Relaxed structures from a DFT study of interstitial C near the interface of SiO2 on 4H-SiC(11-20)

They can include metastable forms and reference structures, such as a clean host or a free molecule. Learned potentials proposed many of the starting structures, and made any amorphous part.

A periodic cell (C81H4O57Si106, charge -1, net moment 1 μB), relaxed in r2SCAN:
248
Lattice="10.6618 0 0 0 10.0772 0 0.455 0.5969 26.1351" pbc="T T T"
C 8.091 2.127 0.528
Si 2.792 0.167 0.626
C 2.783 2.089 0.629
C 4.541 7.083 0.649
C 6.41 9.53 0.609
Si 8.111 0.224 0.708
Si 4.561 5.191 0.711
C 10.041 7.235 0.725
Si 6.333 7.634 0.651
Si 0.99 2.642 0.784
Si 6.319 2.736 0.769
C 0.92 4.54 0.777
C 6.327 4.609 0.814
Si 9.911 5.366 0.779
C 1.076 9.523 0.754
Si 1.163 7.68 0.885
Si 9.008 2.739 2.14
Si 0.118 0.179 2.221
Si 5.444 0.158 2.158
Si 3.684 2.678 2.196
C 3.679 4.561 2.235
C 7.266 7.117 2.207
Si 3.716 7.719 2.243
Si 9.042 7.781 2.222
C 3.673 9.623 2.189
C 9.008 9.667 2.221
C 5.451 2.047 2.255
C 0.1 2.062 2.27
C 9.021 4.63 2.262
Si 1.906 5.171 2.281
Si 7.244 5.234 2.303
C 1.979 7.041 2.362
Si 2.803 0.172 3.742
C 2.792 2.065 3.743
C 8.128 2.094 3.718
C 6.359 9.622 3.715
Si 8.128 0.201 3.753
Si 1.01 2.686 3.792
Si 6.348 2.688 3.78
C 1.018 4.568 3.809
C 6.35 4.578 3.805
Si 4.579 5.206 3.775
Si 9.911 5.219 3.798
C 4.614 7.105 3.763
C 9.917 7.121 3.768
Si 1.038 7.726 3.816
Si 6.381 7.738 3.756
C 1.029 9.615 3.752
Si 0.141 0.171 5.299
Si 5.472 0.17 5.279
C 0.132 2.062 5.314
C 5.469 2.063 5.309
Si 3.691 2.687 5.289
Si 9.022 2.696 5.288
C 3.696 4.577 5.308
C 9.025 4.583 5.321
Si 1.921 5.207 5.329
Si 7.249 5.211 5.329
C 1.931 7.102 5.333
C 7.261 7.108 5.296
Si 3.708 7.727 5.302
Si 9.031 7.738 5.306
C 3.697 9.615 5.276
C 9.021 9.629 5.287
Si 2.814 0.168 6.823
Si 8.141 0.174 6.834
C 2.809 2.063 6.82
C 8.138 2.067 6.83
Si 1.031 2.686 6.847
Si 4.593 5.208 6.849
C 4.599 7.101 6.831
C 9.927 7.107 6.836
Si 6.372 7.729 6.837
C 1.036 9.615 6.829
C 6.367 9.617 6.817
Si 6.363 2.687 6.851
C 1.036 4.575 6.855
C 6.367 4.577 6.856
Si 9.923 5.21 6.853
Si 1.043 7.728 6.858
C 3.707 9.611 8.346
C 0.146 2.061 8.374
C 5.481 2.062 8.383
Si 3.704 2.685 8.363
Si 9.034 2.687 8.382
C 3.711 4.574 8.38
C 9.039 4.575 8.379
Si 1.936 5.205 8.39
Si 7.263 5.207 8.392
C 1.938 7.099 8.381
C 7.267 7.102 8.369
Si 3.714 7.725 8.375
Si 9.041 7.73 8.374
C 9.034 9.618 8.364
Si 0.151 10.245 8.374
Si 5.481 10.244 8.369
C 2.822 2.058 9.877
C 8.145 2.062 9.921
Si 1.044 2.68 9.914
Si 6.373 2.681 9.937
C 1.052 4.571 9.919
C 6.383 4.571 9.926
Si 4.609 5.203 9.928
Si 9.938 5.203 9.912
C 4.611 7.093 9.9
C 9.939 7.1 9.9
Si 1.056 7.725 9.918
Si 6.38 7.727 9.912
C 1.045 9.612 9.898
C 6.374 9.614 9.9
Si 2.826 10.238 9.895
Si 8.147 10.246 9.912
C 10.803 2.06 11.434
Si 3.719 2.676 11.419
C 9.055 4.571 11.441
C 1.958 7.086 11.44
C 7.281 7.099 11.444
Si 3.736 7.72 11.45
Si 9.053 7.737 11.43
C 3.71 9.601 11.401
C 9.04 9.621 11.437
Si 10.821 10.241 11.445
C 5.499 2.061 11.48
Si 9.039 2.68 11.471
C 3.734 4.564 11.463
Si 1.962 5.192 11.457
Si 7.275 5.203 11.465
Si 5.479 10.239 11.455
C 2.771 2.011 12.847
Si 9.977 5.213 12.947
C 8.169 2.067 13.048
Si 1.052 2.664 12.97
C 1.098 4.571 13.002
C 6.406 4.576 13.022
Si 4.618 5.183 13.036
C 4.617 7.074 12.987
C 9.965 7.103 12.952
Si 1.091 7.727 12.97
Si 6.381 7.747 12.973
C 1.047 9.589 12.96
C 6.378 9.629 12.978
Si 2.833 10.204 12.986
Si 8.138 10.246 12.99
Si 6.388 2.683 13.058
Si 3.591 2.546 14.388
Si 9.036 7.739 14.429
C 3.717 9.613 14.422
C 5.388 2.021 14.542
C 10.85 1.994 14.476
Si 9.118 2.712 14.55
C 9.084 4.627 14.473
Si 7.311 5.278 14.509
C 2.007 7.1 14.538
C 7.307 7.146 14.534
Si 3.751 7.832 14.515
C 9.077 9.571 14.466
Si 5.401 10.199 14.542
Si 10.82 10.205 14.493
C 3.752 4.459 14.603
Si 2.021 5.213 14.552
H 0.643 2.31 15.439
H 8.571 9.936 15.37
O 0.985 4.883 15.794
O 6.425 4.989 15.848
O 10.053 7.003 15.751
O 4.721 7.311 15.783
O 0.725 9.338 15.801
O 6.218 9.46 15.798
O 5.518 2.637 15.874
Si 10.064 5.227 15.906
Si 1.018 7.762 15.94
O 8.524 2.428 16.036
Si 5.009 4.208 16.018
Si 6.271 7.825 15.969
O 2.88 1.421 17.112
O 9.441 4.654 17.246
C 2.839 10.372 17.183
O 10.844 2.328 17.424
Si 9.435 2.944 17.355
O 1.404 7.269 17.408
O 6.922 7.422 17.406
O 4.444 4.492 17.497
O 8.472 2.699 18.638
Si 7.117 8.021 18.903
O 8.558 8.763 18.935
Si 1.644 7.701 18.953
Si 4.531 4.186 19.072
O 3.22 8.02 19.092
O 5.797 8.934 19.142
O 0.571 8.869 19.275
O 3.833 2.802 19.435
O 6.07 4.105 19.551
O 3.749 10.394 19.717
Si 4.334 8.928 19.822
O 3.742 5.333 19.889
Si 9.785 9.252 19.887
O 1.379 6.475 19.984
O 9.607 0.739 20.09
Si 8.972 2.199 20.068
O 7.162 6.973 20.13
Si 3.201 1.658 20.342
O 1.601 1.792 20.348
O 10.063 3.164 20.786
Si 2.459 5.609 20.834
O 7.591 2.264 20.924
Si 6.722 3.622 20.955
Si 0.89 2.879 21.3
O 1.733 4.265 21.337
O 4.469 8.505 21.372
O 9.719 8.607 21.366
O 7.669 4.816 21.471
Si 7.178 6.334 21.614
O 3.615 1.687 21.905
O 5.531 3.404 22.009
O 3.028 6.425 22.126
O 5.693 6.373 22.256
Si 4.373 7.285 22.417
O 8.182 7.035 22.667
Si 4.865 2.162 22.776
O 0.933 2.269 22.822
Si 8.998 8.42 22.783
O 5.868 0.932 22.986
O 7.96 9.595 23.146
Si 7.16 0.684 23.919
O 4.373 7.901 23.908
O 10.14 8.324 23.938
O 8.053 2.039 23.952
O 10.02 3.799 24.073
O 4.411 2.704 24.21
Si 0.826 3.131 24.174
O 2.193 4.023 24.348
O 7.574 4.576 24.44
Si 8.624 3.317 24.755
Si 3.579 3.654 25.177
O 7.433 7.428 25.45
Si 3.946 8.359 25.38
Si 10.302 8.996 25.391
O 6.457 10.481 25.382
O 4.308 5.075 25.529
Si 7.754 5.807 25.505
O 0.971 9.966 25.523
O 3.857 9.997 25.486
O 9.15 10.128 25.525
O 0.736 2.457 25.652
H 6.011 2.899 25.736
O 9.363 5.672 25.681
O 2.46 7.746 25.704
H 1.898 5.527 26.036

A periodic cell (C81H4O57Si106, charge -1, net moment 1 μB), relaxed in r2SCAN:
248
Lattice="10.6618 0 0 0 10.0772 0 0.455 0.5969 26.1351" pbc="T T T"
C 8.087 2.125 0.526
Si 2.789 0.168 0.631
C 2.778 2.089 0.633
C 4.54 7.081 0.639
C 6.407 9.528 0.609
Si 8.109 0.221 0.709
Si 4.559 5.188 0.708
C 10.04 7.233 0.722
Si 6.333 7.632 0.65
Si 0.987 2.642 0.791
Si 6.314 2.734 0.77
C 0.919 4.54 0.779
C 6.326 4.607 0.814
Si 9.91 5.364 0.781
C 1.074 9.521 0.755
Si 1.163 7.677 0.883
Si 9.006 2.736 2.143
Si 0.117 0.176 2.224
Si 5.444 0.155 2.161
Si 3.683 2.676 2.2
C 3.679 4.559 2.232
C 7.266 7.114 2.205
Si 3.716 7.716 2.241
Si 9.042 7.778 2.223
C 3.673 9.62 2.189
C 9.007 9.664 2.22
C 5.45 2.044 2.254
C 0.098 2.059 2.272
C 9.021 4.628 2.262
Si 1.907 5.169 2.284
Si 7.243 5.231 2.305
C 1.979 7.038 2.359
Si 2.805 0.168 3.747
C 2.793 2.061 3.745
C 8.129 2.09 3.718
C 6.36 9.618 3.715
Si 8.129 0.197 3.757
Si 1.012 2.682 3.795
Si 6.349 2.684 3.783
C 1.02 4.564 3.809
C 6.351 4.574 3.806
Si 4.581 5.203 3.777
Si 9.913 5.216 3.8
C 4.616 7.101 3.76
C 9.919 7.118 3.766
Si 1.04 7.722 3.817
Si 6.383 7.735 3.758
C 1.031 9.611 3.752
Si 0.144 0.166 5.303
Si 5.475 0.165 5.283
C 0.136 2.057 5.314
C 5.472 2.058 5.311
Si 3.694 2.682 5.295
Si 9.025 2.691 5.292
C 3.699 4.573 5.308
C 9.029 4.579 5.321
Si 1.925 5.202 5.331
Si 7.253 5.206 5.332
C 1.934 7.097 5.331
C 7.264 7.103 5.295
Si 3.712 7.723 5.304
Si 9.035 7.733 5.308
C 3.701 9.61 5.277
C 9.024 9.624 5.288
Si 2.819 0.162 6.829
Si 8.147 0.168 6.839
C 2.814 2.057 6.825
C 8.143 2.062 6.832
Si 1.036 2.68 6.85
C 4.604 7.095 6.83
C 9.932 7.101 6.835
Si 6.377 7.723 6.84
C 1.041 9.609 6.83
C 6.372 9.611 6.819
Si 6.367 2.681 6.855
C 1.041 4.57 6.856
C 6.372 4.571 6.857
Si 4.598 5.201 6.851
Si 9.929 5.204 6.856
Si 1.049 7.723 6.861
C 0.153 2.055 8.372
C 5.488 2.055 8.386
Si 3.711 2.677 8.372
Si 9.041 2.678 8.387
C 3.718 4.567 8.381
C 9.046 4.568 8.381
Si 1.943 5.198 8.393
Si 7.27 5.199 8.395
C 1.945 7.093 8.38
C 7.273 7.095 8.369
Si 3.721 7.718 8.378
Si 9.048 7.723 8.378
C 3.714 9.604 8.35
C 9.041 9.611 8.367
Si 0.159 10.239 8.381
Si 5.488 10.237 8.375
C 2.829 2.049 9.886
C 8.153 2.055 9.924
Si 1.05 2.672 9.916
Si 6.38 2.672 9.943
C 1.061 4.563 9.918
C 6.391 4.563 9.927
Si 4.616 5.194 9.93
Si 9.948 5.195 9.915
C 4.619 7.085 9.901
C 9.948 7.092 9.9
Si 1.065 7.718 9.922
Si 6.388 7.72 9.914
C 1.054 9.604 9.902
C 6.384 9.606 9.904
Si 2.834 10.229 9.905
Si 8.158 10.239 9.92
C 10.822 2.056 11.427
Si 3.718 2.661 11.435
C 9.067 4.56 11.443
C 1.967 7.074 11.441
C 7.292 7.091 11.443
Si 9.065 7.731 11.432
C 3.722 9.592 11.409
C 9.055 9.614 11.445
C 5.502 2.053 11.483
Si 9.056 2.665 11.476
C 3.742 4.552 11.463
Si 1.97 5.179 11.46
Si 7.288 5.194 11.464
Si 3.744 7.712 11.452
Si 5.49 10.231 11.463
Si 10.837 10.241 11.458
C 2.785 2.003 12.878
Si 9.996 5.2 12.944
Si 1.044 2.63 13.018
C 1.109 4.557 13.004
C 6.421 4.566 13.019
Si 4.633 5.175 13.029
C 4.63 7.06 12.986
C 9.978 7.09 12.953
Si 1.105 7.722 12.971
Si 6.391 7.741 12.97
C 1.066 9.578 12.969
C 6.392 9.621 12.986
Si 2.846 10.193 13.004
Si 8.156 10.239 13.002
C 8.168 2.059 13.051
Si 6.4 2.671 13.056
Si 3.606 2.533 14.414
Si 9.047 7.734 14.421
C 3.733 9.592 14.439
C 5.404 2.014 14.545
C 10.844 1.971 14.465
Si 9.194 2.675 14.521
C 9.098 4.602 14.478
Si 2.047 5.196 14.538
Si 7.33 5.267 14.497
C 2.022 7.084 14.539
C 7.322 7.132 14.528
Si 3.765 7.82 14.515
C 9.099 9.558 14.48
Si 10.843 10.244 14.499
C 3.778 4.449 14.588
Si 5.41 10.189 14.553
H 8.574 9.903 15.379
H 2.947 2.092 15.633
O 1.03 4.873 15.809
O 10.063 6.969 15.751
O 4.74 7.288 15.781
O 0.742 9.33 15.812
O 6.239 9.445 15.805
O 5.537 2.642 15.875
O 6.467 4.972 15.855
Si 10.113 5.212 15.861
Si 1.028 7.759 15.927
O 8.537 2.383 16.034
Si 5.03 4.217 15.998
Si 6.287 7.811 15.956
C 1.206 2.045 17.218
O 9.573 4.569 17.242
Si 9.27 2.962 17.346
O 1.37 7.261 17.412
O 6.937 7.404 17.4
O 2.028 1.253 17.531
O 4.465 4.531 17.478
O 10.63 2.094 17.711
O 8.432 2.715 18.677
Si 1.616 7.742 18.934
Si 7.115 8.019 18.886
O 8.537 8.8 18.923
O 3.181 8.118 19.007
Si 4.507 4.233 19.052
O 5.79 8.909 19.144
O 0.537 8.905 19.263
O 3.731 2.887 19.393
O 6.033 4.096 19.568
O 3.807 10.469 19.616
Si 4.309 8.976 19.775
O 3.74 5.402 19.866
Si 9.755 9.265 19.892
O 1.382 6.533 19.994
O 9.559 0.755 20.113
Si 8.929 2.212 20.129
O 7.208 6.967 20.107
Si 3.183 1.681 20.276
O 1.575 1.803 20.335
O 10.054 3.179 20.782
Si 2.456 5.645 20.826
O 7.549 2.291 20.961
Si 6.671 3.648 20.988
Si 0.89 2.898 21.303
O 1.724 4.289 21.293
O 4.366 8.552 21.333
O 9.701 8.617 21.365
O 7.633 4.832 21.485
Si 7.172 6.364 21.603
O 3.613 1.688 21.84
O 5.486 3.431 22.043
O 3.018 6.434 22.133
O 5.674 6.448 22.201
Si 4.343 7.337 22.393
O 8.175 7.046 22.666
Si 4.827 2.155 22.767
O 0.943 2.293 22.818
Si 8.986 8.432 22.789
O 5.85 0.94 22.979
O 7.943 9.606 23.139
Si 7.141 0.692 23.918
O 8.037 2.044 23.947
O 4.363 7.939 23.888
O 10.134 8.335 23.934
O 10.008 3.792 24.064
O 4.348 2.667 24.201
Si 0.82 3.145 24.181
O 2.181 4.043 24.352
O 7.569 4.579 24.439
Si 8.614 3.316 24.759
Si 3.566 3.652 25.18
O 7.435 7.427 25.448
Si 3.944 8.367 25.375
Si 10.299 8.999 25.394
O 6.448 10.481 25.381
O 4.315 5.065 25.52
Si 7.755 5.806 25.509
O 0.967 9.969 25.523
O 3.853 10.003 25.487
O 9.145 10.13 25.521
O 0.733 2.463 25.651
H 6.005 2.901 25.734
O 9.364 5.665 25.68
O 2.459 7.748 25.696
H 1.897 5.527 26.04

A periodic cell (C81H4O57Si106, charge -2), relaxed in r2SCAN:
248
Lattice="10.6618 0 0 0 10.0772 0 0.455 0.5969 26.1351" pbc="T T T"
C 8.092 2.126 0.521
Si 2.793 0.165 0.623
C 2.785 2.088 0.617
C 4.542 7.082 0.638
C 6.411 9.528 0.606
Si 8.113 0.221 0.708
Si 4.561 5.189 0.706
C 10.043 7.232 0.725
Si 6.335 7.633 0.652
C 1.077 9.521 0.747
Si 0.991 2.641 0.778
Si 6.319 2.735 0.766
C 0.921 4.539 0.769
C 6.328 4.607 0.808
Si 9.911 5.363 0.779
Si 1.166 7.677 0.882
Si 9.009 2.737 2.14
Si 0.121 0.177 2.218
Si 5.446 0.156 2.158
C 5.452 2.045 2.248
Si 3.686 2.676 2.193
C 3.681 4.559 2.226
C 7.268 7.115 2.203
Si 3.718 7.717 2.24
Si 9.044 7.779 2.225
C 3.674 9.621 2.181
C 9.01 9.665 2.215
C 0.102 2.06 2.259
C 9.023 4.629 2.258
Si 1.908 5.169 2.28
Si 7.245 5.232 2.303
C 1.982 7.039 2.354
Si 2.805 0.171 3.742
C 2.794 2.063 3.734
C 8.13 2.093 3.709
C 1.032 9.613 3.743
C 6.361 9.62 3.708
Si 8.13 0.199 3.754
Si 1.012 2.685 3.788
Si 6.35 2.686 3.78
C 1.02 4.566 3.802
C 6.352 4.577 3.801
Si 4.581 5.205 3.776
Si 9.913 5.218 3.801
C 4.617 7.103 3.756
C 9.92 7.12 3.763
Si 1.042 7.724 3.815
Si 6.384 7.737 3.758
Si 0.143 0.17 5.298
Si 5.474 0.169 5.281
C 0.134 2.061 5.3
C 5.471 2.062 5.303
Si 3.693 2.686 5.291
Si 9.024 2.695 5.289
C 3.698 4.576 5.302
C 9.028 4.582 5.317
Si 1.924 5.206 5.331
Si 7.252 5.21 5.333
C 1.934 7.1 5.324
C 7.264 7.107 5.291
Si 3.712 7.726 5.304
Si 9.035 7.736 5.309
C 3.7 9.614 5.268
C 9.024 9.627 5.279
Si 2.817 0.167 6.826
Si 8.144 0.173 6.836
C 2.811 2.062 6.814
C 8.139 2.067 6.819
Si 1.032 2.686 6.843
C 1.04 4.575 6.849
C 4.603 7.1 6.825
C 9.931 7.106 6.83
Si 6.376 7.728 6.842
C 1.039 9.614 6.817
C 6.37 9.616 6.811
Si 6.364 2.686 6.855
C 6.37 4.576 6.854
Si 4.596 5.207 6.854
Si 9.927 5.209 6.86
Si 1.047 7.728 6.859
C 3.711 9.611 8.34
C 0.147 2.061 8.351
C 5.482 2.062 8.378
Si 3.705 2.684 8.371
Si 9.035 2.685 8.382
C 3.715 4.574 8.377
C 9.043 4.575 8.38
Si 1.939 5.206 8.396
Si 7.268 5.205 8.402
C 1.943 7.099 8.37
C 7.271 7.101 8.365
Si 3.718 7.724 8.379
Si 9.046 7.729 8.381
C 9.038 9.617 8.355
Si 0.155 10.246 8.373
Si 5.484 10.243 8.375
C 2.819 2.058 9.875
C 8.143 2.062 9.906
Si 1.041 2.683 9.903
Si 6.372 2.68 9.944
C 1.058 4.572 9.914
C 6.388 4.571 9.929
Si 4.613 5.202 9.937
Si 9.944 5.203 9.93
C 4.617 7.093 9.895
C 9.944 7.099 9.894
Si 1.061 7.725 9.919
Si 6.386 7.727 9.92
C 1.048 9.612 9.883
C 6.378 9.614 9.895
Si 2.826 10.237 9.9
Si 8.153 10.245 9.915
C 10.808 2.071 11.393
Si 3.702 2.672 11.436
C 1.965 7.082 11.424
C 7.288 7.099 11.44
Si 9.064 7.732 11.444
C 3.715 9.601 11.396
C 9.05 9.618 11.425
Si 10.828 10.255 11.444
C 5.482 2.062 11.475
Si 9.043 2.677 11.466
C 3.74 4.563 11.464
C 9.065 4.572 11.455
Si 1.964 5.19 11.471
Si 7.289 5.202 11.481
Si 3.739 7.72 11.453
Si 5.481 10.239 11.463
C 2.759 2.016 12.869
C 1.061 9.584 12.929
C 8.125 2.058 12.998
Si 1.012 2.644 13.003
C 1.106 4.571 13.015
C 6.429 4.583 13.036
Si 4.634 5.191 13.041
Si 9.995 5.201 12.994
C 4.628 7.075 12.982
C 9.968 7.093 12.953
Si 1.093 7.731 12.957
Si 6.397 7.741 12.984
C 6.384 9.625 12.975
Si 2.831 10.206 12.993
Si 8.146 10.247 12.984
Si 6.378 2.691 13.054
C 10.772 1.953 14.374
Si 3.562 2.552 14.416
C 3.732 9.617 14.421
C 9.083 9.582 14.439
C 5.366 2.033 14.543
Si 9.12 2.633 14.489
C 9.142 4.549 14.515
Si 2.023 5.262 14.547
Si 7.377 5.267 14.546
C 2.015 7.132 14.507
C 7.333 7.138 14.536
Si 3.749 7.844 14.509
Si 9.079 7.751 14.472
Si 5.405 10.207 14.542
Si 10.827 10.255 14.456
C 3.746 4.471 14.584
H 8.581 9.933 15.349
H 2.858 2.131 15.628
O 10.038 7.203 15.743
O 0.82 9.397 15.741
O 6.418 4.986 15.843
O 4.732 7.314 15.776
O 6.23 9.461 15.795
O 8.297 2.344 15.943
O 5.463 2.653 15.887
O 1.076 5.075 15.881
Si 0.941 7.787 15.88
Si 6.287 7.823 15.945
Si 4.99 4.24 15.98
Si 10.181 4.684 16.09
O 10.527 3.222 16.882
Si 8.945 3.117 17.228
O 8.876 4.803 17.179
O 1.412 7.364 17.37
O 6.91 7.446 17.415
O 4.445 4.541 17.48
O 1.954 1.182 17.576
C 0.842 1.04 17.704
O 8.541 2.429 18.6
Si 1.665 7.7 18.904
Si 7.138 8.043 18.888
Si 4.556 4.202 19.034
O 3.241 8.05 19.048
O 8.574 8.804 18.955
O 5.833 8.965 19.181
O 3.798 2.842 19.381
O 0.604 8.844 19.361
O 6.1 4.044 19.508
O 3.763 10.425 19.621
Si 4.343 8.96 19.788
O 3.825 5.341 19.922
O 1.43 6.434 19.902
Si 9.803 9.207 19.935
Si 9.008 2.134 20.101
O 7.195 6.995 20.126
O 9.65 0.689 20.265
Si 3.221 1.669 20.285
O 1.618 1.804 20.34
O 10.099 3.176 20.702
Si 2.497 5.618 20.803
O 7.626 2.285 20.924
Si 6.732 3.627 20.94
Si 0.913 2.9 21.285
O 1.763 4.277 21.316
O 9.705 8.5 21.382
O 4.423 8.56 21.355
O 7.654 4.835 21.455
Si 7.162 6.354 21.602
O 3.648 1.677 21.848
O 5.542 3.402 21.991
O 3.008 6.462 22.101
O 5.661 6.405 22.205
Si 4.351 7.328 22.389
O 8.131 7.022 22.711
Si 4.872 2.159 22.753
O 0.929 2.294 22.802
Si 8.981 8.389 22.804
O 5.882 0.936 22.977
O 7.971 9.598 23.135
Si 7.17 0.683 23.916
O 8.062 2.039 23.944
O 4.366 7.918 23.891
O 10.128 8.303 23.952
O 10.016 3.802 24.063
O 4.393 2.703 24.177
Si 0.826 3.144 24.167
O 2.194 4.032 24.336
O 7.575 4.574 24.437
Si 8.625 3.317 24.758
Si 3.58 3.652 25.166
O 7.436 7.428 25.448
Si 3.947 8.361 25.372
Si 10.299 8.991 25.398
O 6.461 10.479 25.374
O 4.315 5.07 25.517
Si 7.756 5.807 25.503
O 0.967 9.964 25.515
O 3.858 9.999 25.477
O 9.147 10.126 25.518
O 0.739 2.461 25.637
H 6.012 2.901 25.729
O 9.365 5.67 25.676
O 2.46 7.748 25.694
H 1.899 5.529 26.031

A periodic cell (C81H4O57Si106, charge -2), relaxed in r2SCAN:
248
Lattice="10.6618 0 0 0 10.0772 0 0.455 0.5969 26.1351" pbc="T T T"
C 8.095 2.132 0.528
Si 2.795 0.171 0.622
C 2.785 2.09 0.619
C 4.54 7.085 0.636
Si 6.333 7.64 0.649
C 6.415 9.534 0.604
Si 8.116 0.227 0.705
Si 4.56 5.192 0.702
C 10.045 7.238 0.72
C 1.079 9.524 0.749
Si 0.988 2.638 0.759
Si 6.323 2.739 0.765
C 0.919 4.539 0.764
C 6.326 4.613 0.811
Si 9.912 5.369 0.774
Si 1.166 7.681 0.878
Si 9.01 2.739 2.134
Si 0.12 0.179 2.215
Si 5.449 0.16 2.153
Si 3.685 2.677 2.188
C 3.679 4.561 2.228
C 7.268 7.118 2.205
Si 3.717 7.718 2.235
Si 9.045 7.782 2.217
C 3.676 9.623 2.185
C 9.011 9.667 2.22
C 5.453 2.048 2.251
C 0.104 2.062 2.255
C 9.023 4.631 2.258
Si 1.906 5.169 2.272
Si 7.244 5.235 2.298
C 1.98 7.039 2.356
Si 2.807 0.171 3.74
C 2.795 2.063 3.737
C 8.131 2.093 3.715
C 1.033 9.613 3.747
C 6.361 9.621 3.712
Si 8.131 0.2 3.752
Si 1.012 2.684 3.781
Si 6.35 2.687 3.777
C 1.019 4.566 3.801
C 6.352 4.577 3.802
Si 4.581 5.204 3.771
Si 9.913 5.218 3.795
C 4.616 7.103 3.757
C 9.919 7.12 3.764
Si 1.041 7.724 3.811
Si 6.384 7.738 3.754
Si 0.145 0.168 5.298
Si 5.475 0.167 5.279
C 0.136 2.059 5.304
C 5.472 2.061 5.306
Si 3.693 2.683 5.288
Si 9.024 2.693 5.287
C 3.698 4.575 5.304
C 9.028 4.581 5.317
Si 1.923 5.203 5.325
Si 7.251 5.208 5.328
C 1.933 7.099 5.328
C 7.263 7.105 5.293
Si 3.711 7.724 5.3
Si 9.035 7.735 5.305
C 3.7 9.612 5.273
C 9.024 9.626 5.285
Si 2.818 0.163 6.826
Si 8.146 0.17 6.837
C 2.812 2.059 6.819
C 8.142 2.063 6.827
Si 1.034 2.682 6.843
C 1.04 4.571 6.85
Si 4.595 5.203 6.849
C 4.602 7.097 6.828
C 9.93 7.103 6.833
Si 6.376 7.725 6.838
C 1.039 9.611 6.827
C 6.37 9.612 6.816
Si 6.366 2.682 6.852
C 6.37 4.572 6.854
Si 9.926 5.206 6.852
Si 1.047 7.724 6.859
C 3.711 9.605 8.347
C 0.15 2.056 8.364
C 5.485 2.056 8.382
Si 3.707 2.678 8.369
Si 9.037 2.68 8.384
C 3.714 4.568 8.379
C 9.042 4.57 8.376
Si 1.938 5.2 8.39
Si 7.266 5.2 8.393
C 1.941 7.094 8.379
C 7.27 7.096 8.368
Si 3.718 7.719 8.378
Si 9.045 7.724 8.377
C 9.039 9.613 8.365
Si 0.156 10.241 8.379
Si 5.486 10.238 8.374
C 2.825 2.05 9.88
C 8.149 2.056 9.919
Si 1.045 2.673 9.913
Si 6.376 2.672 9.943
C 1.056 4.565 9.912
C 6.386 4.564 9.924
Si 4.611 5.194 9.932
Si 9.943 5.196 9.914
C 4.614 7.085 9.9
C 9.943 7.094 9.899
Si 1.06 7.72 9.924
Si 6.384 7.72 9.916
C 1.049 9.605 9.901
C 6.38 9.607 9.901
Si 2.83 10.23 9.904
Si 8.155 10.24 9.921
C 10.816 2.058 11.418
Si 3.711 2.661 11.434
C 9.06 4.562 11.437
C 1.96 7.076 11.442
C 7.285 7.092 11.444
Si 9.059 7.733 11.436
C 3.717 9.591 11.407
C 9.05 9.615 11.444
C 5.496 2.053 11.48
Si 9.05 2.665 11.478
C 3.735 4.552 11.463
Si 1.962 5.18 11.461
Si 7.281 5.194 11.465
Si 3.737 7.711 11.456
Si 5.485 10.231 11.464
Si 10.832 10.243 11.463
C 2.775 2.003 12.871
Si 9.987 5.202 12.944
C 8.164 2.061 13.045
Si 1.031 2.631 13.019
C 1.101 4.559 12.998
C 6.409 4.566 13.014
Si 4.621 5.169 13.04
C 4.62 7.057 12.988
C 9.969 7.094 12.952
Si 1.096 7.726 12.979
Si 6.384 7.738 12.977
C 1.058 9.582 12.972
C 6.389 9.619 12.983
Si 2.837 10.193 13.004
Si 8.154 10.242 13.008
Si 6.397 2.671 13.059
Si 3.597 2.528 14.41
Si 9.041 7.733 14.432
C 3.729 9.59 14.432
C 5.394 2.01 14.541
C 10.832 1.977 14.456
Si 9.185 2.68 14.539
C 9.086 4.606 14.461
Si 2.028 5.198 14.544
Si 7.323 5.263 14.496
C 2.01 7.086 14.546
C 7.311 7.13 14.532
Si 3.753 7.818 14.52
C 9.094 9.559 14.485
Si 10.839 10.256 14.518
C 3.761 4.439 14.606
Si 5.405 10.185 14.55
H 8.573 9.908 15.385
H 2.924 2.028 15.605
O 10.044 6.974 15.744
O 0.996 4.887 15.792
O 6.456 4.953 15.844
O 4.728 7.285 15.781
O 0.748 9.332 15.813
O 6.228 9.44 15.802
O 5.506 2.619 15.88
Si 10.077 5.194 15.872
Si 1.004 7.756 15.942
O 8.475 2.399 16.002
Si 5.024 4.2 16.028
Si 6.275 7.806 15.97
O 9.489 4.577 17.217
Si 8.977 3.003 17.431
O 1.328 7.269 17.431
O 6.909 7.397 17.414
C 1.778 2.046 17.454
O 4.494 4.495 17.513
O 1.843 3.152 17.681
O 9.993 2.095 18.284
O 7.898 3.011 18.619
Si 7.093 8.037 18.899
O 8.52 8.799 18.897
Si 1.557 7.791 18.951
O 3.135 8.138 19.003
Si 4.514 4.287 19.112
O 5.746 8.92 19.111
O 0.501 8.979 19.239
O 3.921 2.866 19.523
O 3.74 10.469 19.648
O 5.992 4.384 19.708
Si 8.976 2.244 19.756
O 3.576 5.415 19.787
Si 4.276 8.983 19.768
Si 9.709 9.308 19.898
O 1.298 6.62 20.044
O 7.181 7.032 20.156
O 9.397 0.729 20.262
O 1.621 1.862 20.337
Si 3.22 1.708 20.358
O 10.021 3.221 20.634
O 7.641 2.328 20.843
Si 2.367 5.677 20.822
Si 6.777 3.661 20.947
Si 0.802 2.938 21.227
O 1.643 4.335 21.319
O 4.37 8.534 21.32
O 9.708 8.536 21.332
O 7.698 4.861 21.525
Si 7.17 6.361 21.624
O 3.633 1.682 21.92
O 5.601 3.393 22.038
O 3.002 6.434 22.122
O 5.663 6.424 22.222
Si 4.336 7.32 22.378
O 8.14 7.066 22.715
Si 4.903 2.163 22.767
O 0.868 2.322 22.76
Si 9.006 8.422 22.764
O 5.875 0.908 22.989
O 8.001 9.618 23.144
Si 7.178 0.688 23.905
O 4.349 7.935 23.877
O 10.154 8.329 23.924
O 8.056 2.049 23.96
Si 0.82 3.144 24.135
O 10.02 3.834 24.092
O 4.431 2.695 24.208
O 2.204 4.013 24.323
O 7.566 4.582 24.447
Si 8.624 3.33 24.748
Si 3.586 3.647 25.156
Si 3.946 8.366 25.361
Si 10.309 8.996 25.377
O 6.47 10.479 25.375
O 4.306 5.072 25.523
Si 7.75 5.818 25.5
O 7.43 7.438 25.451
O 0.981 9.963 25.517
O 3.861 10.002 25.484
O 9.162 10.132 25.528
O 0.746 2.457 25.617
H 6.015 2.897 25.736
O 9.357 5.689 25.682
O 2.463 7.748 25.698
H 1.896 5.527 26.023
